Relaxed surfaces of Ba3BiN (P63/mmc)

Miller indices refer to the conventional cell with roughly a = 7.7 Å, c = 6.8 Å. A slab's termination, or an adsorbate's site, needn't be the most stable one. Unless it was free, the lattice is the bulk crystal's, which may come from another functional.

A (10-10) slab (12 Ba, 4 Bi and 4 N atoms), relaxed in r2SCAN+rVV10:
20
Lattice="6.6674 0 0 0 7.6165 0 0 0 26.7934" pbc="T T F"
Ba 1.667 0 8.035
Bi 1.667 3.808 8.207
Ba 5.001 1.941 9.065
Ba 5.001 5.675 9.065
N 3.353 0 9.997
N 6.648 0 9.997
Ba 1.667 1.805 11.158
Ba 1.667 5.812 11.158
Ba 5.001 0 12.112
Bi 5.001 3.808 12.282
Bi 1.667 0 14.511
Ba 1.667 3.808 14.681
Ba 5.001 2.004 15.636
Ba 5.001 5.613 15.636
N 0.019 3.808 16.796
N 3.314 3.808 16.796
Ba 1.667 1.867 17.729
Ba 1.667 5.749 17.729
Bi 5.001 0 18.586
Ba 5.001 3.808 18.758

A (21-30) slab (30 Ba, 10 Bi and 10 N atoms), relaxed in r2SCAN+rVV10:
50
Lattice="6.6674 0 0 0 20.1512 0 0 0 29.7292" pbc="T T F"
Ba 1.667 0.866 8.066
Ba 5.001 18.723 8.521
Bi 1.667 4.188 9.305
Ba 5.001 2.213 9.604
N 0.001 0.04 9.774
N 3.333 0.04 9.774
Ba 1.667 7.902 10.418
Ba 1.667 18.029 10.514
Ba 5.001 5.774 10.741
Bi 5.001 16.225 10.901
Ba 1.667 1.387 11.563
Bi 1.667 11.31 11.808
Ba 5.001 19.576 11.979
Ba 5.001 9.449 12.066
N 3.35 7.203 12.254
N 6.651 7.203 12.254
Ba 1.667 5.158 12.776
Ba 1.667 14.979 12.847
Bi 5.001 2.941 13.173
Ba 5.001 13.114 13.162
Ba 1.667 8.55 13.946
Bi 1.667 18.825 14.032
Ba 5.001 6.536 14.241
Ba 5.001 16.462 14.493
N 0 14.394 14.865
N 3.334 14.394 14.865
Ba 1.667 12.326 15.236
Ba 1.667 2.101 15.488
Bi 5.001 9.963 15.697
Ba 5.001 0.086 15.783
Bi 1.667 5.696 16.556
Ba 1.667 15.673 16.567
Ba 5.001 13.808 16.882
Ba 5.001 3.478 16.953
N 0.017 1.433 17.475
N 3.317 1.433 17.475
Ba 1.667 9.211 17.75
Ba 1.667 19.338 17.663
Bi 5.001 17.477 17.922
Ba 5.001 7.25 18.166
Bi 1.667 12.563 18.828
Ba 1.667 2.862 18.988
Ba 5.001 10.758 19.216
Ba 5.001 0.735 19.312
N -0.001 8.596 19.956
N 3.334 8.596 19.956
Ba 1.667 6.423 20.125
Bi 5.001 4.448 20.424
Ba 1.667 10.065 21.208
Ba 5.001 7.77 21.664

A (11-20) slab (18 Ba, 6 Bi and 6 N atoms), relaxed in r2SCAN+rVV10:
30
Lattice="6.6674 0 0 0 13.1921 0 0 0 27.043" pbc="T T F"
Ba 5.001 5.432 8.073
Ba 1.667 7.76 8.073
N 0 6.596 9.588
N 3.334 6.596 9.588
Bi 5.001 2.486 9.948
Ba 1.667 4.359 9.885
Ba 5.001 8.833 9.885
Bi 1.667 10.706 9.948
Ba 1.667 0.951 11.635
Ba 5.001 5.605 11.597
Ba 1.667 7.587 11.597
Ba 5.001 12.241 11.635
N 0 0 13.522
N 3.334 0 13.522
Ba 5.001 2.102 13.522
Bi 1.667 4.424 13.522
Bi 5.001 8.768 13.522
Ba 1.667 11.09 13.522
Ba 1.667 0.951 15.408
Ba 5.001 5.605 15.446
Ba 1.667 7.587 15.446
Ba 5.001 12.241 15.408
Bi 5.001 2.486 17.095
Bi 1.667 10.706 17.095
Ba 1.667 4.359 17.158
Ba 5.001 8.833 17.158
N 0 6.596 17.455
N 3.334 6.596 17.455
Ba 5.001 5.432 18.97
Ba 1.667 7.76 18.97

A (10-10) slab (18 Ba, 6 Bi and 6 N atoms), relaxed in r2SCAN+rVV10 with the first 10 atoms held:
30
Lattice="6.6674 0 0 0 7.6165 0 0 0 33.3894" pbc="T T F"
Bi 1.667 0 14.496
Ba 1.667 3.808 14.601
Ba 5.001 1.995 15.648
Ba 5.001 5.622 15.648
N 0 3.808 16.695
N 3.334 3.808 16.695
Ba 1.667 1.995 17.742
Ba 1.667 5.622 17.742
Ba 5.001 3.808 18.789
Bi 5.001 0 18.893
Ba 1.667 0 8.026
Bi 1.667 3.808 8.2
Ba 5.001 1.942 9.066
Ba 5.001 5.674 9.066
N 3.355 0 9.989
N 6.646 0 9.989
Ba 1.667 1.8 11.145
Ba 1.667 5.816 11.145
Ba 5.001 0 12.114
Bi 5.001 3.808 12.295
Bi 1.667 3.808 21.094
Ba 1.667 0 21.275
Ba 5.001 1.8 22.244
Ba 5.001 5.816 22.244
N 0.021 0 23.4
N 3.313 0 23.4
Ba 1.667 1.942 24.323
Ba 1.667 5.674 24.323
Bi 5.001 3.808 25.189
Ba 5.001 0 25.364
